Relaxed point defects in LiSiAlC2 (P21/c)

Each is one defect in a periodic cell, named by the atoms that it adds and removes. Nearby atoms may have rearranged, and its site needn't be the most stable one. Unless it was free, the lattice is the bulk crystal's, which may come from another functional.

One interstitial C atom (Al16C33Li16Si16, charge +2), loosely relaxed in r2SCAN:
81
Lattice="-5.7998 -6.5648 5.5903 5.7998 -6.5648 -5.5903 5.8211 -6.5648 5.652" pbc="T T T"
Si 3.737 -7.435 -3.244
C 4.102 -5.815 -2.424
Al 7.663 -9.056 -2.309
C 4.224 -8.967 -2.269
Li 5.734 -10.778 -1.704
Li 5.808 -7.336 -1.449
C 1.83 -12.22 -0.495
C 7.449 -12.212 -0.47
Al 3.906 -5.759 -0.471
C 1.68 -5.689 -0.511
Al 9.51 -12.355 -0.407
Al 3.979 -12.256 -0.393
Si 3.979 -9.075 -0.392
C 1.73 -2.528 -0.381
C 1.97 -9.16 -0.33
C 7.518 -9.099 -0.337
C 4.861 -10.579 0.422
Si 2.06 -4.138 0.448
C -0.24 -10.66 0.5
Si 1.579 -10.716 0.515
Si 6.89 -10.666 0.497
Al 2.062 -7.377 0.463
C 4.235 -7.444 0.552
Li -0.012 -2.491 1.242
Li 0.074 -5.744 1.416
Li 5.721 -8.705 1.605
Li -0.016 -8.636 1.564
Li -0.013 -12.659 1.68
Li 5.739 -12.628 1.702
C 1.888 -10.753 2.306
C 7.488 -10.748 2.305
Al -2.049 -10.647 2.339
Al 4 -10.649 2.275
Si -2.082 -7.402 2.349
C 1.626 -4.189 2.28
Al -1.938 -4.073 2.287
Si 3.754 -14.011 2.38
C 1.735 -13.868 2.42
Si 3.779 -7.373 2.386
C 1.74 -7.325 2.404
C 7.52 -13.917 2.484
C 4.17 -12.41 3.227
C -1.664 -5.805 3.202
Si 2.144 -12.286 3.288
Si 7.858 -12.303 3.314
Al 2.049 -9.062 3.28
C -1.644 -8.956 3.292
Al 7.731 -9.043 3.332
C 4.223 -8.924 3.339
C 4.087 -5.774 3.263
Si 2.024 -5.72 3.274
Al 7.832 -15.643 3.376
C 4.124 -15.545 3.372
Li 5.782 -17.349 3.9
Li -0.017 -7.421 4.138
Li 5.777 -13.932 4.161
Li 5.781 -7.351 4.218
Li 0.079 -10.635 4.291
Li 5.829 -10.67 4.359
Si 3.621 -15.491 5.148
C 1.691 -12.219 5.1
Si -2.025 -9.002 5.139
Al 3.895 -12.34 5.171
C 1.743 -9.098 5.214
Si 3.783 -8.985 5.169
C 4.311 -17.104 5.966
C -1.69 -10.595 6.008
C 4.133 -10.589 6.014
Al 1.903 -13.887 6.121
Si 2.091 -10.687 6.077
C -1.599 -7.465 6.142
Al -3.777 -7.355 6.067
Al 1.905 -7.379 6.121
C 4.145 -14.042 6.172
C 4.162 -7.443 6.17
Li -0.005 -9.099 6.964
Li 0.033 -12.237 7.09
C 1.699 -10.74 7.925
Al -2.02 -10.63 7.935
C 1.717 -13.854 8.067
Si 2.136 -12.267 8.916

One interstitial C atom (Al16C33Li16Si16, charge +4), loosely relaxed in r2SCAN:
81
Lattice="-5.7998 -6.5648 5.5903 5.7998 -6.5648 -5.5903 5.8211 -6.5648 5.652" pbc="T T T"
Si 3.735 -7.415 -3.242
C 4.147 -5.845 -2.375
C 4.144 -8.98 -2.288
Al 7.792 -9.027 -2.287
Li 5.783 -10.373 -1.832
Li 5.833 -7.357 -1.454
Al 3.789 -12.436 -0.493
C 1.627 -12.255 -0.515
Si 3.813 -9.001 -0.468
C 1.666 -5.707 -0.502
Al 10.08 -12.321 -0.397
C 6.964 -12.074 -0.408
C 1.843 -9.181 -0.363
Al 3.873 -5.808 -0.437
C 1.667 -2.561 -0.392
C 7.569 -9.056 -0.349
C 5.805 -11.433 -0.053
C 4.738 -10.715 0.327
Si 1.62 -10.748 0.478
Al 1.941 -7.383 0.491
Si 2.038 -4.159 0.463
Si 7.92 -10.576 0.589
C 4.153 -7.512 0.571
Li -0.037 -2.579 1.263
Li -0.017 -5.79 1.448
Li -0.125 -8.808 1.487
Li 5.867 -8.835 1.458
Li 0.043 -12.525 1.8
Li 5.869 -12.502 1.88
C 1.752 -10.771 2.265
Al 3.908 -10.665 2.326
Si -2.086 -7.406 2.336
C 1.61 -4.151 2.304
Al -2.023 -4.094 2.285
Si 3.751 -13.992 2.351
C 1.707 -13.874 2.439
C 7.523 -10.756 2.369
Al -1.895 -10.662 2.36
Si 3.715 -7.423 2.39
C 1.654 -7.32 2.437
C 7.534 -13.868 2.473
C 4.12 -12.39 3.215
C -1.793 -5.806 3.18
Si 1.988 -5.701 3.238
Al 7.777 -15.62 3.31
C 4.182 -15.516 3.342
Si 2.108 -12.304 3.302
Si 7.919 -12.279 3.342
Al 1.945 -9.067 3.275
Al 7.805 -9.076 3.328
C 4.146 -8.964 3.317
C -1.646 -8.946 3.318
C 3.949 -5.809 3.292
Li 5.789 -17.036 4.034
Li 5.864 -7.633 4.089
Li -0.08 -7.548 4.149
Li 5.777 -13.867 4.168
Li 5.872 -10.65 4.329
Li 0.003 -10.683 4.4
C 1.666 -12.205 5.104
Si 3.779 -15.523 5.168
Al 3.892 -12.308 5.174
C 1.691 -9.06 5.212
Si -2.067 -9.031 5.153
Si 3.725 -8.997 5.151
C 4.08 -17.161 6.03
C -1.721 -10.628 6.012
C 4.084 -10.566 6.024
Al 1.968 -13.885 6.095
Si 2.041 -10.668 6.078
C -1.69 -7.496 6.124
Al -3.89 -7.413 6.096
C 4.075 -7.427 6.141
Al 1.945 -7.34 6.12
C 4.197 -14.005 6.169
Li -0.032 -9.049 6.948
Li 0.056 -12.268 7.021
C 1.608 -10.735 7.909
Al -1.979 -10.636 7.941
C 1.676 -13.902 8.038
Si 2.019 -12.288 8.861

One interstitial C atom (Al16C33Li16Si16, charge -2), loosely relaxed in r2SCAN:
81
Lattice="-5.7998 -6.5648 5.5903 5.7998 -6.5648 -5.5903 5.8211 -6.5648 5.652" pbc="T T T"
Si 3.772 -7.378 -3.313
C 4.101 -5.804 -2.416
C 4.165 -8.903 -2.343
Al 7.746 -9.106 -2.235
Li 5.753 -10.761 -1.563
Li 5.796 -7.303 -1.546
C 1.632 -12.24 -0.502
C 7.612 -12.232 -0.494
Si 3.691 -8.85 -0.547
C 1.669 -5.65 -0.509
Al 3.876 -5.736 -0.473
Al 4.072 -12.34 -0.371
Al 9.664 -12.217 -0.385
C 1.677 -9.046 -0.438
C 1.696 -2.538 -0.384
C 7.544 -9.163 -0.289
C 3.904 -10.391 0.283
Si 7.038 -10.778 0.544
Si 2.066 -10.685 0.454
C 4.174 -7.399 0.511
Al 1.917 -7.331 0.48
Si 2.061 -4.125 0.489
C 5.224 -11.095 0.666
Li 0.013 -9.133 1.287
Li 0.041 -12.113 1.357
Li 5.713 -8.833 1.4
Li -0.003 -2.38 1.359
Li 0.026 -5.71 1.505
Li 5.691 -12.753 1.768
Al -1.99 -10.633 2.202
C 1.64 -10.784 2.287
Al 4.077 -10.727 2.276
C 7.574 -10.738 2.345
Si 3.77 -7.409 2.341
C 1.646 -4.214 2.309
Al -1.972 -4.057 2.305
Si 3.689 -14.06 2.411
C 1.694 -13.926 2.441
C 7.53 -13.857 2.411
Si -2.031 -7.408 2.351
C 1.756 -7.342 2.422
C 4.054 -12.452 3.244
Al 2.04 -9.124 3.24
C -1.67 -5.792 3.226
C 4.139 -5.832 3.211
Al 7.728 -15.596 3.269
Si 2.065 -12.292 3.263
Si 7.891 -12.271 3.305
Al 7.765 -9.053 3.319
C 4.196 -8.984 3.295
C -1.646 -8.944 3.327
Si 2.114 -5.739 3.293
C 4.115 -15.566 3.4
Li 0.075 -7.521 4.048
Li 0.008 -10.675 4.128
Li 5.765 -7.277 4.211
Li 5.692 -14.146 4.307
Li 5.884 -17.217 4.412
Li 5.909 -10.66 4.388
C 1.662 -12.249 5.107
Si -2.069 -9.01 5.14
Si 3.807 -9.005 5.146
Al 3.868 -12.37 5.171
C 1.744 -9.109 5.197
Si 3.751 -15.717 5.275
C 4.527 -17.156 6.047
C -1.695 -10.585 6.015
C 4.125 -10.611 6.01
Al 1.982 -13.953 6.104
Si 2.071 -10.708 6.059
C 4.186 -7.456 6.11
Al -3.848 -7.344 6.072
Al 2.008 -7.349 6.053
C 4.145 -14.056 6.173
C -1.685 -7.528 6.172
Li -0.029 -9.059 6.814
Li 0.078 -12.323 7.109
C 1.713 -10.751 7.907
Al -1.893 -10.656 7.959
C 1.738 -13.862 8.058
Si 2.106 -12.281 8.949

One interstitial C atom (Al16C33Li16Si16, charge -4), loosely relaxed in r2SCAN:
81
Lattice="-5.7998 -6.5648 5.5903 5.7998 -6.5648 -5.5903 5.8211 -6.5648 5.652" pbc="T T T"
Si 3.734 -7.449 -3.238
C 4.131 -5.852 -2.379
Al 7.761 -9.057 -2.257
C 4.087 -8.943 -2.164
Li 5.763 -7.23 -1.7
Li 5.992 -10.919 -1.298
Al 9.643 -12.429 -0.509
C 7.561 -12.299 -0.505
C 0.802 -9.061 -0.513
C 1.806 -5.746 -0.457
Al 3.876 -12.188 -0.377
C 1.737 -12.032 -0.424
Al 3.984 -5.875 -0.384
C 1.706 -2.527 -0.35
C 7.653 -9.115 -0.305
Si 4.329 -8.988 -0.267
C 4.789 -10.688 0.411
Si 7.927 -10.758 0.483
Si 1.738 -10.249 0.512
Al 1.549 -7.501 0.526
C 5.162 -7.377 0.463
Si 2.067 -4.166 0.48
C 2.994 -8.713 0.905
Li 0.023 -2.494 1.262
Li 0.039 -12.228 1.41
Li 5.851 -12.209 1.511
Li 6.079 -9.424 1.464
Li -0.234 -8.817 1.55
Li -0.112 -5.785 1.612
Si 4.116 -7.666 2.041
Al 3.812 -10.558 2.154
Al -1.932 -10.676 2.333
C 1.62 -10.715 2.341
Si -2.133 -7.36 2.307
C 1.661 -4.212 2.316
Si 3.727 -13.974 2.366
C 1.684 -13.86 2.438
C 7.543 -10.783 2.368
Al -1.967 -4.034 2.384
C 7.551 -13.897 2.467
C 1.138 -7.285 2.481
C 4.011 -5.994 3.062
C 4.072 -12.359 3.206
Al 1.987 -8.92 3.189
Si 1.986 -5.89 3.203
C -1.775 -5.781 3.232
C 4.075 -15.536 3.317
Si 2.074 -12.237 3.278
C -1.708 -8.948 3.32
Si 7.932 -12.321 3.359
Al 7.808 -9.064 3.358
C 4.251 -9.002 3.385
Al 7.694 -15.608 3.504
Li 5.673 -14.062 4.136
Li 5.767 -7.523 4.128
Li -0.182 -7.343 4.096
Li 5.666 -10.715 4.203
Li 5.691 -17.191 4.314
Li 0.158 -10.598 4.282
C 1.732 -12.185 5.108
Si 3.836 -15.545 5.226
Al 3.795 -12.389 5.205
C 1.779 -9.101 5.205
Si -2.053 -8.999 5.164
Si 3.79 -9.03 5.179
C 4.094 -17.248 6.021
C -1.684 -10.603 6.011
Al 1.395 -13.906 6.106
Si 2.098 -10.676 6.103
C 4.138 -10.613 6.083
C -1.691 -7.442 6.122
Al 1.941 -7.389 6.107
Al -3.839 -7.278 6.074
C 4.23 -14.004 6.197
C 4.205 -7.507 6.176
Li -0.026 -9.085 7.072
Li -0.003 -12.128 7.2
C 1.656 -10.702 7.93
Al -2.025 -10.695 7.952
C 1.739 -13.856 8.112
Si 2.074 -12.224 8.964

One interstitial C atom (Al16C33Li16Si16, charge +1, atomic moments summing to 0.6 μB), loosely relaxed in r2SCAN:
81
Lattice="-5.7998 -6.5648 5.5903 5.7998 -6.5648 -5.5903 5.8211 -6.5648 5.652" pbc="T T T"
Si 3.731 -7.442 -3.241
C 4.079 -5.822 -2.419
C 4.236 -8.965 -2.278
Al 7.676 -9.046 -2.303
Li 5.74 -10.784 -1.701
Li 5.814 -7.339 -1.442
C 1.842 -12.212 -0.51
C 7.422 -12.22 -0.472
Al 3.902 -5.757 -0.468
C 1.676 -5.689 -0.5
Al 9.503 -12.317 -0.367
Al 3.974 -12.245 -0.399
Si 3.967 -9.071 -0.392
C 1.732 -2.524 -0.382
C 2.008 -9.167 -0.325
C 7.519 -9.093 -0.34
C 4.866 -10.571 0.418
Si 1.535 -10.712 0.513
Si 6.891 -10.661 0.494
Al 2.068 -7.385 0.467
Si 2.059 -4.134 0.455
C -0.277 -10.825 0.59
C 4.247 -7.428 0.559
Li -0.014 -2.47 1.267
Li 0.086 -5.778 1.417
Li -0.037 -8.71 1.537
Li 5.726 -8.695 1.594
Li -0.03 -12.664 1.689
Li 5.743 -12.611 1.7
C 7.453 -10.755 2.318
Al -2.062 -10.669 2.291
C 1.908 -10.739 2.301
Al 3.997 -10.637 2.266
Si -2.068 -7.402 2.339
C 1.634 -4.183 2.288
Al -1.927 -4.071 2.279
Si 3.758 -14.007 2.372
C 1.739 -13.859 2.414
Si 3.786 -7.36 2.39
C 1.742 -7.319 2.406
C 7.509 -13.921 2.487
C 4.173 -12.403 3.219
C -1.652 -5.803 3.192
Si 2.15 -12.272 3.279
Si 7.847 -12.304 3.322
Al 2.056 -9.055 3.275
C -1.652 -8.969 3.281
Al 7.738 -9.049 3.327
C 4.23 -8.911 3.341
C 4.083 -5.765 3.282
Si 2.03 -5.717 3.285
Al 7.84 -15.647 3.384
C 4.134 -15.534 3.359
Li 5.769 -17.352 3.958
Li -0.007 -7.405 4.141
Li 5.762 -13.945 4.16
Li 5.77 -7.325 4.227
Li 5.837 -10.666 4.334
Li 0.067 -10.622 4.266
C 1.699 -12.218 5.095
Si -2.026 -9.003 5.133
Si 3.65 -15.52 5.155
Al 3.9 -12.335 5.165
C 1.739 -9.096 5.209
Si 3.785 -8.975 5.167
C 4.27 -17.089 5.968
C -1.69 -10.593 6.008
C 4.133 -10.581 6.005
Al 1.925 -13.892 6.109
Si 2.091 -10.684 6.07
C -1.6 -7.461 6.132
Al 1.903 -7.379 6.119
Al -3.777 -7.343 6.058
C 4.157 -14.033 6.162
C 4.144 -7.439 6.173
Li -0.002 -9.09 6.985
Li 0.039 -12.253 7.083
C 1.707 -10.74 7.92
Al -2.011 -10.626 7.938
C 1.73 -13.858 8.058
Si 2.147 -12.269 8.909

One interstitial C atom (Al16C33Li16Si16, charge +3, atomic moments summing to 0.6 μB), loosely relaxed in r2SCAN:
81
Lattice="-5.7998 -6.5648 5.5903 5.7998 -6.5648 -5.5903 5.8211 -6.5648 5.652" pbc="T T T"
Si 3.733 -7.417 -3.25
C 4.146 -5.844 -2.38
C 4.151 -8.974 -2.307
Al 7.775 -9.031 -2.291
Li 5.774 -10.435 -1.79
Li 5.816 -7.365 -1.459
Al 3.81 -12.408 -0.472
C 1.639 -12.25 -0.507
Si 3.844 -9.043 -0.474
C 1.667 -5.705 -0.502
Al 10.063 -12.327 -0.408
C 6.997 -12.097 -0.436
C 1.835 -9.178 -0.362
Al 3.877 -5.811 -0.439
C 1.669 -2.557 -0.403
C 7.574 -9.062 -0.349
C 5.809 -11.445 -0.011
C 4.711 -10.676 0.349
Si 1.625 -10.742 0.483
Al 1.966 -7.389 0.487
Si 2.038 -4.152 0.457
Si 7.904 -10.609 0.572
C 4.152 -7.516 0.564
Li -0.039 -2.577 1.278
Li 5.854 -8.866 1.44
Li 0.007 -5.798 1.443
Li -0.108 -8.801 1.488
Li 0.038 -12.521 1.784
Li 5.869 -12.46 1.859
C 1.723 -10.766 2.275
Al -1.898 -10.661 2.35
Al 3.914 -10.662 2.306
Si -2.086 -7.404 2.337
Al -2.014 -4.094 2.286
C 1.61 -4.148 2.288
Si 3.75 -13.99 2.355
C 1.705 -13.872 2.438
C 7.532 -10.76 2.368
Si 3.714 -7.419 2.386
C 1.662 -7.312 2.434
C 7.532 -13.873 2.475
C 4.108 -12.388 3.22
C -1.791 -5.807 3.187
Al 7.788 -15.619 3.318
C 4.177 -15.516 3.343
Si 2.101 -12.298 3.302
Si 7.919 -12.286 3.341
Al 1.947 -9.06 3.282
Al 7.802 -9.075 3.319
C 4.135 -8.961 3.325
C -1.644 -8.944 3.317
C 3.963 -5.804 3.279
Si 1.973 -5.684 3.269
Li 5.788 -17.041 4.039
Li 5.852 -7.637 4.091
Li 5.785 -13.872 4.166
Li -0.071 -7.526 4.153
Li 5.858 -10.648 4.324
Li 0.008 -10.678 4.386
C 1.661 -12.209 5.108
Si -2.066 -9.028 5.15
Si 3.771 -15.529 5.17
Al 3.885 -12.31 5.176
C 1.689 -9.061 5.223
Si 3.717 -8.993 5.156
C 4.08 -17.168 6.023
C -1.718 -10.626 6.004
C 4.081 -10.567 6.023
Al 1.962 -13.89 6.099
Si 2.039 -10.67 6.08
C -1.696 -7.495 6.125
Al -3.882 -7.408 6.091
C 4.087 -7.43 6.139
Al 1.931 -7.313 6.113
C 4.192 -14.007 6.171
Li 0.049 -12.275 7.042
Li -0.022 -9.036 6.953
C 1.615 -10.735 7.914
Al -1.986 -10.635 7.934
C 1.676 -13.898 8.041
Si 2.028 -12.286 8.871

One interstitial C atom (Al16C33Li16Si16, charge -1, atomic moments summing to 0.5 μB), loosely relaxed in r2SCAN:
81
Lattice="-5.7998 -6.5648 5.5903 5.7998 -6.5648 -5.5903 5.8211 -6.5648 5.652" pbc="T T T"
Si 3.767 -7.374 -3.314
C 4.094 -5.798 -2.417
C 4.174 -8.904 -2.348
Al 7.747 -9.104 -2.235
Li 5.771 -10.778 -1.616
Li 5.813 -7.298 -1.543
Si 3.721 -8.818 -0.557
C 1.71 -12.24 -0.501
C 7.56 -12.238 -0.5
C 1.66 -5.653 -0.509
Al 3.868 -5.736 -0.473
Al 3.998 -12.387 -0.384
Al 9.645 -12.216 -0.378
C 1.715 -9.052 -0.434
C 1.694 -2.543 -0.382
C 7.544 -9.16 -0.29
C 3.973 -10.378 0.281
Si 2.068 -10.679 0.445
Si 7.054 -10.764 0.539
C 4.18 -7.391 0.522
Al 1.913 -7.328 0.482
Si 2.056 -4.129 0.491
C 5.207 -11.083 0.645
Li -0.008 -9.112 1.288
Li 0.026 -12.116 1.374
Li 5.732 -8.774 1.428
Li -0.009 -2.399 1.361
Li 0.027 -5.718 1.5
Li 5.694 -12.756 1.745
Al -2.003 -10.635 2.202
C 1.729 -10.782 2.282
Al 4 -10.729 2.332
C 7.535 -10.741 2.346
Si 3.763 -7.4 2.348
C 1.64 -4.21 2.31
Al -1.967 -4.058 2.296
Si 3.702 -14.071 2.411
C 1.701 -13.926 2.445
C 7.529 -13.863 2.416
Si -2.027 -7.417 2.35
C 1.747 -7.339 2.422
C 4.079 -12.464 3.247
C -1.664 -5.796 3.219
C 4.125 -5.827 3.228
Al 7.734 -15.601 3.267
Si 2.082 -12.312 3.274
Si 7.873 -12.276 3.308
Al 2.027 -9.104 3.251
Al 7.759 -9.051 3.323
C -1.652 -8.955 3.324
C 4.195 -8.975 3.296
Si 2.101 -5.736 3.286
C 4.12 -15.573 3.403
Li 0.065 -7.5 4.062
Li 0.001 -10.672 4.158
Li 5.751 -7.283 4.203
Li 5.698 -14.128 4.284
Li 5.869 -17.224 4.391
Li 5.914 -10.652 4.398
C 1.669 -12.249 5.103
Si -2.068 -9.017 5.142
Si 3.802 -9.001 5.147
Al 3.889 -12.371 5.175
C 1.742 -9.109 5.199
Si 3.757 -15.715 5.272
C -1.7 -10.592 6.016
C 4.129 -10.608 6.007
C 4.526 -17.161 6.05
Al 1.991 -13.95 6.1
Si 2.079 -10.708 6.055
Al -3.853 -7.364 6.085
Al 1.992 -7.354 6.059
C 4.175 -7.447 6.109
C 4.151 -14.059 6.174
C -1.672 -7.54 6.176
Li -0.031 -9.078 6.823
Li 0.07 -12.317 7.095
C 1.716 -10.753 7.903
Al -1.902 -10.658 7.96
C 1.733 -13.865 8.052
Si 2.114 -12.284 8.926

One interstitial C atom (Al16C33Li16Si16, charge -3, atomic moments summing to 0.6 μB), loosely relaxed in r2SCAN:
81
Lattice="-5.7998 -6.5648 5.5903 5.7998 -6.5648 -5.5903 5.8211 -6.5648 5.652" pbc="T T T"
Si 3.744 -7.439 -3.254
C 4.136 -5.847 -2.383
Al 7.755 -9.059 -2.256
C 4.102 -8.945 -2.193
Li 5.759 -7.229 -1.701
Li 5.993 -10.918 -1.293
Al 9.649 -12.415 -0.506
C 7.563 -12.287 -0.499
C 0.918 -9.054 -0.473
C 1.802 -5.728 -0.463
Al 3.885 -12.201 -0.378
C 1.732 -12.055 -0.429
Al 3.979 -5.864 -0.391
C 1.704 -2.526 -0.354
C 7.624 -9.107 -0.301
Si 4.329 -9.007 -0.312
C 4.777 -10.688 0.415
Si 7.921 -10.75 0.49
Si 1.748 -10.352 0.529
Al 1.524 -7.422 0.549
C 5.108 -7.392 0.472
Si 2.072 -4.153 0.483
C 2.937 -8.748 0.789
Li 0.014 -2.493 1.248
Li 0.022 -12.26 1.421
Li 5.86 -12.217 1.507
Li 6.049 -9.421 1.479
Li -0.222 -8.828 1.548
Li -0.12 -5.761 1.635
Si 4.054 -7.636 2.041
Al 3.815 -10.596 2.169
Al -1.924 -10.668 2.332
Si -2.128 -7.364 2.304
C 1.669 -4.206 2.319
Si 3.74 -13.977 2.372
C 1.693 -13.871 2.443
C 7.544 -10.778 2.366
C 1.616 -10.731 2.351
Al -1.957 -4.041 2.368
C 7.56 -13.892 2.466
C 1.17 -7.282 2.488
C 4.016 -5.98 3.066
C 4.073 -12.364 3.217
Al 1.967 -8.938 3.207
Si 2.002 -5.873 3.214
C -1.77 -5.783 3.231
Si 2.071 -12.253 3.291
C 4.2 -8.993 3.345
C -1.7 -8.945 3.32
C 4.112 -15.53 3.351
Si 7.938 -12.313 3.351
Al 7.812 -9.062 3.357
Al 7.746 -15.601 3.474
Li 5.691 -14.045 4.141
Li 5.757 -7.518 4.11
Li -0.173 -7.348 4.104
Li 5.679 -10.721 4.221
Li 5.726 -17.19 4.328
Li 0.138 -10.608 4.298
C 1.72 -12.199 5.12
Si 3.773 -15.526 5.24
Al 3.795 -12.395 5.213
C 1.767 -9.102 5.21
Si -2.046 -8.996 5.163
Si 3.773 -9.025 5.166
C 4.106 -17.224 6.015
C -1.681 -10.598 6.015
Al 1.357 -13.907 6.119
Si 2.093 -10.68 6.105
C 4.133 -10.609 6.067
C -1.684 -7.444 6.128
Al 1.939 -7.383 6.105
Al -3.836 -7.291 6.077
C 4.258 -14.009 6.197
C 4.206 -7.502 6.16
Li -0.013 -9.083 7.059
Li -0.009 -12.122 7.208
C 1.659 -10.701 7.935
Al -2.012 -10.681 7.96
C 1.74 -13.857 8.107
Si 2.077 -12.229 8.957

One interstitial C atom (Al16C33Li16Si16, charge -5, atomic moments summing to 0.3 μB), loosely relaxed in r2SCAN:
81
Lattice="-5.7998 -6.5648 5.5903 5.7998 -6.5648 -5.5903 5.8211 -6.5648 5.652" pbc="T T T"
Si 3.743 -7.449 -3.235
C 4.137 -5.849 -2.375
Al 7.766 -9.055 -2.256
C 4.098 -8.94 -2.16
Li 5.765 -7.234 -1.7
Li 5.995 -10.933 -1.29
Al 9.649 -12.426 -0.506
C 7.569 -12.303 -0.506
C 0.766 -9.037 -0.509
C 1.81 -5.757 -0.453
Al 3.835 -12.157 -0.364
C 1.683 -12.073 -0.435
Al 3.99 -5.883 -0.38
C 1.707 -2.56 -0.354
C 7.663 -9.112 -0.305
Si 4.313 -9.01 -0.255
C 4.83 -10.697 0.428
Si 1.788 -10.239 0.45
Si 7.919 -10.758 0.483
Al 1.543 -7.505 0.535
C 5.173 -7.381 0.459
Si 2.077 -4.183 0.483
C 2.993 -8.694 0.92
Li 0.019 -2.494 1.26
Li 0.053 -12.217 1.385
Li 5.859 -12.207 1.509
Li 6.088 -9.427 1.465
Li -0.234 -8.82 1.546
Li -0.124 -5.785 1.621
Si 4.121 -7.653 2.042
Al 3.815 -10.552 2.144
Al -1.934 -10.677 2.339
C 1.636 -10.713 2.309
Si -2.137 -7.356 2.316
C 1.667 -4.214 2.319
Si 3.717 -13.969 2.361
C 1.687 -13.86 2.438
C 7.55 -10.789 2.371
Al -1.981 -4.03 2.393
C 7.562 -13.905 2.473
C 1.118 -7.281 2.487
C 4.022 -5.984 3.069
C 4.076 -12.355 3.206
Al 2.001 -8.915 3.159
Si 1.994 -5.896 3.201
C -1.787 -5.774 3.244
C 4.071 -15.526 3.313
Si 2.074 -12.227 3.264
C -1.71 -8.948 3.323
Si 7.94 -12.324 3.361
Al 7.809 -9.072 3.36
C 4.255 -9 3.384
Al 7.708 -15.617 3.535
Li 5.673 -14.054 4.128
Li 5.782 -7.521 4.136
Li -0.198 -7.338 4.107
Li 5.67 -10.721 4.198
Li 5.695 -17.193 4.326
Li 0.161 -10.589 4.273
C 1.73 -12.177 5.099
Si 3.853 -15.541 5.226
Al 3.789 -12.387 5.203
C 1.775 -9.101 5.192
Si -2.06 -9.006 5.169
Si 3.787 -9.03 5.174
C 4.089 -17.246 6.028
C -1.673 -10.608 6.018
Al 1.403 -13.905 6.102
Si 2.091 -10.67 6.102
C 4.133 -10.612 6.087
C -1.713 -7.437 6.116
Al 1.95 -7.395 6.108
Al -3.872 -7.295 6.061
C 4.21 -13.994 6.204
C 4.189 -7.511 6.173
Li -0.024 -9.092 7.08
Li -0.009 -12.116 7.196
C 1.654 -10.7 7.932
Al -2.016 -10.69 7.96
C 1.74 -13.863 8.111
Si 2.061 -12.23 8.967

One interstitial Al atom (Al17C32Li16Si16, charge +3), loosely relaxed in r2SCAN:
81
Lattice="-5.7998 -6.5648 5.5903 5.7998 -6.5648 -5.5903 5.8211 -6.5648 5.652" pbc="T T T"
Si 3.67 -7.376 -3.236
C 4.129 -5.778 -2.414
Al 7.716 -9.01 -2.295
C 4.093 -8.897 -2.232
Li 5.872 -7.192 -1.496
Li 5.901 -10.797 -1.42
C 7.429 -12.22 -0.505
C 1.692 -12.114 -0.461
Al 3.908 -5.68 -0.478
C 1.71 -5.61 -0.509
Al 3.901 -12.277 -0.434
Al 9.614 -12.331 -0.438
Si 4.179 -8.931 -0.448
C 1.778 -2.462 -0.398
C 7.476 -9.045 -0.339
C 1.29 -9.055 -0.237
C 4.156 -10.503 0.429
Al 2.066 -7.324 0.409
Si 7.828 -10.675 0.491
Si 2.191 -10.536 0.462
C 4.186 -7.406 0.528
Si 2.096 -4.07 0.453
Li 0.083 -11.007 0.646
Li 0.007 -2.518 1.239
Al 0.038 -8.495 1.415
Li 0.065 -5.586 1.395
Li 5.896 -9.132 1.485
Li 5.827 -12.355 1.598
Li -0.052 -12.895 1.742
C 1.705 -10.675 2.286
C 7.455 -10.7 2.335
Al -1.953 -10.602 2.317
C 1.648 -4.142 2.282
Al -1.971 -4.018 2.349
Si 3.764 -13.946 2.381
C 1.721 -13.828 2.433
Al 3.917 -10.599 2.394
Si 3.876 -7.396 2.361
Si -2.121 -7.31 2.364
C 1.555 -7.32 2.352
C 7.521 -13.843 2.492
C 4.12 -12.344 3.246
C 4.034 -5.797 3.198
C -1.714 -5.745 3.219
Si 2.019 -5.719 3.239
Si 2.095 -12.226 3.281
Si 7.87 -12.228 3.325
Al 2.007 -9.005 3.314
Al 7.734 -9.012 3.327
C -1.549 -8.874 3.253
C 4.127 -15.483 3.362
C 4.181 -8.898 3.369
Al 7.715 -15.561 3.473
Li 5.744 -17.058 4.053
Li 5.773 -13.912 4.18
Li 5.814 -7.356 4.248
Li -0.021 -7.302 4.169
Li 0.09 -10.582 4.309
Li 5.841 -10.685 4.357
C 1.696 -12.193 5.129
Si -1.983 -8.936 5.14
Si 3.715 -15.519 5.176
Al 3.869 -12.31 5.201
C 1.739 -9.062 5.24
Si 3.766 -8.956 5.212
C 4.007 -17.133 6.011
C -1.654 -10.533 6.009
Al 1.824 -13.877 6.133
Si 2.076 -10.641 6.122
C 4.127 -10.558 6.061
C -1.612 -7.399 6.143
Al -3.797 -7.283 6.076
Al 1.902 -7.333 6.118
C 4.263 -14.02 6.212
C 4.174 -7.426 6.191
Li -0.005 -9.032 6.995
Li 0.03 -12.119 7.135
Al -1.998 -10.593 7.94
C 1.653 -10.666 7.962
C 1.726 -13.811 8.081
Si 2.061 -12.193 8.952
